Relaxed structures from a DFT study of one In atom on free-standing monolayer 1T-PtS2 with one S vacancy in the upper face

They can include metastable forms and reference structures, such as a clean host or a free molecule. Learned potentials proposed many of the starting structures, and made any amorphous part.

A slab (InPt16S31, net moment 1 μB), relaxed in r2SCAN+rVV10:
48
Lattice="14.0943 0 0 -7.0471 12.206 0 0 0 16" pbc="T T F"
S -0.002 1.979 6.191
S 7.045 2.043 6.233
S 3.63 2.1 6.161
S 10.46 2.1 6.16
S -1.768 5.06 6.214
S 1.766 5.06 6.214
S 8.809 5.09 6.249
S -3.534 8.121 6.21
S -0.001 8.12 6.199
S 3.532 8.122 6.211
S 7.045 8.119 6.238
S -5.288 11.179 6.172
S -1.761 11.192 6.199
S 1.758 11.192 6.199
S 5.286 11.18 6.173
S 5.282 5.09 6.25
Pt 1.718 0.945 7.415
Pt 12.374 0.946 7.417
Pt -0.002 4.033 7.439
Pt -3.523 10.166 7.432
Pt -0.001 10.163 7.444
Pt 3.521 10.167 7.433
Pt 7.047 10.216 7.389
Pt 5.282 1.018 7.461
Pt 8.809 1.018 7.461
Pt 3.522 4.052 7.48
Pt 7.045 4.071 7.488
Pt 10.569 4.053 7.479
Pt -1.763 7.104 7.452
Pt 1.76 7.104 7.452
Pt 5.292 7.134 7.487
Pt 8.799 7.134 7.486
S 1.739 2.985 8.685
S 5.286 3.041 8.731
S 8.805 3.041 8.731
S 12.351 2.987 8.685
S -3.519 6.104 8.723
S -0.001 6.08 8.693
S 3.516 6.104 8.724
S 7.046 6.11 8.747
S -1.761 9.145 8.691
S 1.759 9.145 8.691
S -5.302 9.215 8.699
S 5.301 9.216 8.699
S -3.557 12.191 8.677
S -0.001 12.185 8.711
S 3.553 12.192 8.678
In -0.006 0.408 9.84

A slab (InPt16S31, net moment 1 μB), relaxed in r2SCAN+rVV10:
48
Lattice="14.0943 0 0 -7.0471 12.206 0 0 0 16" pbc="T T F"
S 0.008 2.039 6.17
S 3.538 2.045 6.237
S 7.043 2.033 6.249
S 10.459 2.098 6.16
S -1.767 5.088 6.199
S 1.779 5.088 6.209
S 5.28 5.087 6.249
S 8.801 5.084 6.233
S 7.044 8.013 6.16
S -3.526 8.136 6.199
S 0.014 8.148 6.198
S 3.547 8.147 6.213
S -5.279 11.197 6.17
S -1.754 11.207 6.209
S 1.78 11.208 6.213
S 5.331 11.218 6.188
Pt 1.721 0.996 7.386
Pt 12.415 1.017 7.414
Pt 0.003 4.074 7.431
Pt -1.755 7.126 7.443
Pt -3.52 10.175 7.431
Pt 3.554 10.192 7.437
Pt 7.087 10.247 7.413
Pt 5.268 1.019 7.485
Pt 8.822 1.027 7.479
Pt 3.515 4.056 7.485
Pt 7.044 4.069 7.488
Pt 10.57 4.069 7.461
Pt 1.774 7.13 7.451
Pt 5.298 7.13 7.479
Pt 8.807 7.123 7.461
Pt 0.013 10.181 7.45
S 10.638 0.017 8.683
S -1.734 3.032 8.676
S 1.715 3.008 8.697
S 5.278 3.05 8.746
S 8.816 3.06 8.73
S -3.506 6.115 8.711
S 0.006 6.11 8.69
S 3.518 6.109 8.722
S 7.056 6.108 8.73
S -5.29 9.192 8.676
S -1.754 9.16 8.69
S 1.781 9.168 8.692
S 5.332 9.208 8.683
S -3.587 12.191 8.697
S 0.001 12.202 8.722
In 6.703 12.01 9.84

A slab (InPt16S31, net moment 1 μB), relaxed in r2SCAN+rVV10:
48
Lattice="14.0943 0 0 -7.0471 12.206 0 0 0 16" pbc="T T F"
In 12.252 1.061 5.743
S 10.338 2.168 7.562
S 7.012 2.048 7.737
S 3.566 2.055 7.742
S -1.76 5.086 7.721
S 1.769 5.079 7.744
S 8.779 5.109 7.737
S -3.524 8.131 7.741
S 0.005 8.135 7.736
S 3.533 8.135 7.744
S 7.05 8.087 7.74
S -5.271 11.181 7.723
S -1.756 11.192 7.741
S 1.763 11.187 7.721
S 0.013 2 7.752
S 5.277 5.09 7.759
S 5.322 11.195 7.752
Pt 1.761 0.969 8.931
Pt 7.089 10.197 8.931
Pt 5.275 1.015 9.004
Pt 8.801 1.02 8.956
Pt 12.381 0.99 8.982
Pt -0.007 4.06 8.971
Pt 3.509 4.05 9.009
Pt 7.037 4.074 8.999
Pt 10.564 4.075 8.955
Pt -1.757 7.114 8.982
Pt 1.767 7.117 8.988
Pt 5.294 7.142 9.009
Pt 8.805 7.13 9.004
Pt -3.515 10.167 8.98
Pt 0.008 10.171 8.982
Pt 3.528 10.182 8.971
S 7.064 0 10.232
S 10.603 0.029 10.187
S 1.728 2.995 10.225
S 8.812 3.05 10.214
S 12.323 3.01 10.187
S -3.515 6.088 10.232
S 0.003 6.084 10.223
S 3.524 6.103 10.243
S -1.75 9.148 10.232
S -5.296 9.198 10.228
S 1.78 9.162 10.223
S 5.318 9.212 10.224
S -3.568 12.193 10.229
S 5.281 3.048 10.257
S 7.048 6.109 10.257

A slab (InPt16S31, net moment 1 μB), relaxed in r2SCAN+rVV10:
48
Lattice="14.0943 0 0 -7.0471 12.206 0 0 0 16" pbc="T T F"
In -7.006 12.183 5.716
S 3.649 2.105 7.688
S 7.049 7.994 7.688
S -0.011 2.017 7.781
S 7.057 2.038 7.776
S 10.529 2.058 7.767
S -1.774 5.091 7.771
S 1.764 5.091 7.758
S 5.298 5.079 7.764
S 8.811 5.076 7.776
S -3.534 8.138 7.768
S -0.01 8.143 7.76
S 3.52 8.133 7.758
S -5.329 11.214 7.791
S -1.768 11.197 7.768
S 1.751 11.197 7.771
S 5.295 11.208 7.781
Pt 1.729 1.028 8.982
Pt 5.273 1.022 9.017
Pt 8.821 1.016 9.033
Pt 12.338 1.014 8.982
Pt 0 4.08 9.003
Pt 3.528 4.069 9.004
Pt 7.05 4.067 9.027
Pt 10.578 4.059 9.033
Pt -1.771 7.126 9.016
Pt 1.757 7.123 9.008
Pt 5.287 7.116 9.003
Pt 8.798 7.128 9.017
Pt -3.535 10.178 9.004
Pt -0.01 10.177 9.016
Pt 3.514 10.166 9.003
Pt 7.021 10.194 8.982
S 3.474 0.023 10.238
S 1.754 3.026 10.235
S 5.303 9.174 10.235
S 8.764 9.186 10.238
S 7.042 0.001 10.271
S -1.735 3.019 10.266
S 8.813 3.049 10.284
S 5.279 3.055 10.265
S -3.527 6.107 10.271
S -0.003 6.101 10.251
S 3.516 6.107 10.262
S 7.041 6.106 10.265
S -1.782 9.166 10.252
S 1.762 9.158 10.251
S 3.565 12.199 10.266

A slab (InPt16S31, net moment 1 μB), relaxed in r2SCAN+rVV10:
48
Lattice="14.0943 0 0 -7.0471 12.206 0 0 0 16" pbc="T T F"
In -0.002 0.055 5.719
S 3.644 2.111 7.686
S 10.444 2.112 7.684
S -0.002 1.987 7.792
S 7.044 2.052 7.76
S -1.768 5.08 7.766
S 1.763 5.08 7.766
S 5.29 5.097 7.772
S 8.799 5.097 7.772
S -3.528 8.128 7.769
S -0.002 8.129 7.758
S 3.524 8.128 7.769
S 7.045 8.093 7.765
S -5.309 11.191 7.781
S -1.759 11.191 7.755
S 1.754 11.191 7.755
S 5.305 11.191 7.781
Pt 1.754 0.986 8.982
Pt 5.286 1.024 9.001
Pt 8.804 1.024 9
Pt 12.337 0.987 8.982
Pt -0.002 4.059 9.004
Pt 3.519 4.059 9.015
Pt 7.045 4.076 9.023
Pt 10.57 4.059 9.014
Pt -1.763 7.113 9.014
Pt 1.759 7.113 9.014
Pt 5.288 7.135 9.031
Pt 8.802 7.134 9.031
Pt -3.516 10.169 9.002
Pt -0.002 10.17 9.005
Pt 3.512 10.17 9.002
Pt 7.046 10.181 8.982
S 3.497 0.009 10.234
S 10.593 0.01 10.233
S 1.755 3.001 10.238
S 12.334 3.001 10.237
S -1.766 9.156 10.249
S 1.762 9.157 10.249
S 5.284 3.048 10.261
S 8.806 3.048 10.261
S -3.524 6.101 10.269
S -0.002 6.083 10.25
S 3.52 6.101 10.269
S 7.045 6.11 10.281
S -5.301 9.197 10.265
S 5.297 9.197 10.265
S -0.002 12.201 10.259

A slab (InPt16S31, net moment 1 μB), relaxed in r2SCAN+rVV10:
48
Lattice="14.0943 0 0 -7.0471 12.206 0 0 0 16" pbc="T T F"
S -5.031 11.265 6.448
S 5.027 11.264 6.448
S -0.002 2.096 6.534
S 3.625 2.125 6.591
S 10.465 2.125 6.591
S -1.767 11.228 6.631
S 1.763 11.228 6.631
S 7.045 2.106 6.663
S -1.778 5.126 6.66
S 1.774 5.126 6.66
S -0.002 8.157 6.67
S 5.318 5.162 6.758
S 8.772 5.162 6.758
S -3.542 8.132 6.766
S 3.538 8.132 6.766
S 7.045 8.274 7.131
Pt 1.782 1.085 7.74
Pt 12.308 1.085 7.739
Pt 5.281 1.057 7.895
Pt 8.809 1.057 7.895
Pt -0.002 4.089 7.864
Pt 3.52 4.086 7.919
Pt 10.57 4.086 7.918
Pt -1.747 7.133 7.949
Pt 1.743 7.133 7.949
Pt -3.477 10.2 7.934
Pt -0.002 10.209 7.885
Pt 3.473 10.2 7.934
In 7.045 11.185 7.866
Pt 7.045 4.1 7.994
Pt 5.221 7.129 8.121
Pt 8.87 7.129 8.121
S 7.045 0.029 9.14
S 3.476 0.069 9.103
S 10.614 0.07 9.102
S -1.725 3.007 9.085
S 1.72 3.007 9.085
S 5.264 3.059 9.191
S 8.826 3.059 9.19
S -3.44 6.053 9.237
S -0.002 6.088 9.175
S 3.436 6.053 9.237
S -1.721 9.193 9.18
S 1.717 9.193 9.18
S 7.045 6.076 9.352
S -4.826 9.032 9.543
S 4.822 9.032 9.543
Pt 7.045 9.335 9.552

A slab (InPt16S31, net moment 1 μB), relaxed in r2SCAN+rVV10:
48
Lattice="14.0943 0 0 -7.0471 12.206 0 0 0 16" pbc="T T F"
S -5.007 11.348 6.411
S 5.003 11.347 6.412
S 7.045 7.843 6.479
S -0.002 2.049 6.601
S 3.568 2.092 6.61
S 7.045 2.074 6.614
S 10.522 2.091 6.61
S -1.762 5.103 6.642
S 1.758 5.103 6.642
S 5.28 5.088 6.645
S 8.81 5.088 6.645
S -0.002 8.151 6.634
S -1.749 11.237 6.582
S 1.745 11.237 6.582
S -3.509 8.147 6.651
S 3.505 8.147 6.651
In 7.046 10.229 7.129
Pt 1.778 1.063 7.792
Pt 12.312 1.063 7.792
Pt -0.002 10.204 7.847
Pt 5.279 1.053 7.859
Pt 8.811 1.052 7.859
Pt -0.002 4.078 7.876
Pt 3.515 4.075 7.89
Pt 7.045 4.091 7.894
Pt 10.575 4.076 7.89
Pt -1.753 7.133 7.897
Pt 1.748 7.133 7.897
Pt 5.247 7.123 7.916
Pt 8.843 7.123 7.916
Pt -3.474 10.201 7.865
Pt 3.47 10.201 7.866
S 3.496 0.036 9.097
S 7.045 0.03 9.093
S 10.594 0.036 9.097
S -1.73 3.008 9.116
S 1.725 3.008 9.116
S 5.282 3.07 9.143
S 8.808 3.071 9.143
S -0.002 6.104 9.147
S -1.745 9.188 9.124
S 1.741 9.187 9.124
S -3.505 6.101 9.151
S 3.5 6.101 9.152
S 7.045 6.126 9.154
S -4.92 9.045 9.37
S 4.916 9.045 9.37
Pt 7.045 9.62 9.589

A slab (InPt16S31, net moment 1 μB), relaxed in r2SCAN+rVV10:
48
Lattice="14.0943 0 0 -7.0471 12.206 0 0 0 16" pbc="T T F"
S -4.902 11.376 6.51
S 4.898 11.376 6.51
S 7.045 7.725 6.616
In 7.045 10.17 6.661
S -0.002 1.954 6.932
S -3.519 8.098 6.9
S 3.515 8.098 6.9
S -1.706 11.18 6.925
S 1.701 11.18 6.925
S 3.576 2.092 6.953
S 7.045 2.051 6.975
S 10.514 2.092 6.953
S -1.765 5.04 7
S 1.76 5.04 7
S 5.246 5.053 7.02
S 8.844 5.053 7.02
S -0.002 8.104 6.964
Pt 1.727 0.909 8.108
Pt 12.362 0.909 8.108
Pt -3.523 10.168 8.08
Pt 3.519 10.169 8.08
Pt 5.275 1.003 8.202
Pt 8.815 1.003 8.202
Pt -0.002 3.992 8.211
Pt 7.045 4.062 8.243
Pt -1.77 7.097 8.203
Pt 1.766 7.097 8.204
Pt 5.306 7.148 8.157
Pt 8.785 7.148 8.157
Pt -0.002 10.151 8.21
Pt 3.508 4.044 8.278
Pt 10.581 4.044 8.278
Pt 7.045 10.977 9.097
S -5.35 9.321 9.348
S 5.346 9.322 9.348
S 1.715 2.888 9.446
S 12.375 2.888 9.445
S 7.045 6.146 9.442
S -1.827 9.153 9.422
S 1.823 9.153 9.422
S -3.562 12.153 9.375
S -0.002 12.187 9.446
S 3.557 12.153 9.375
S 5.288 3.021 9.49
S 8.802 3.022 9.49
S -0.002 6.064 9.456
S 3.558 6.154 9.473
S 10.532 6.154 9.472
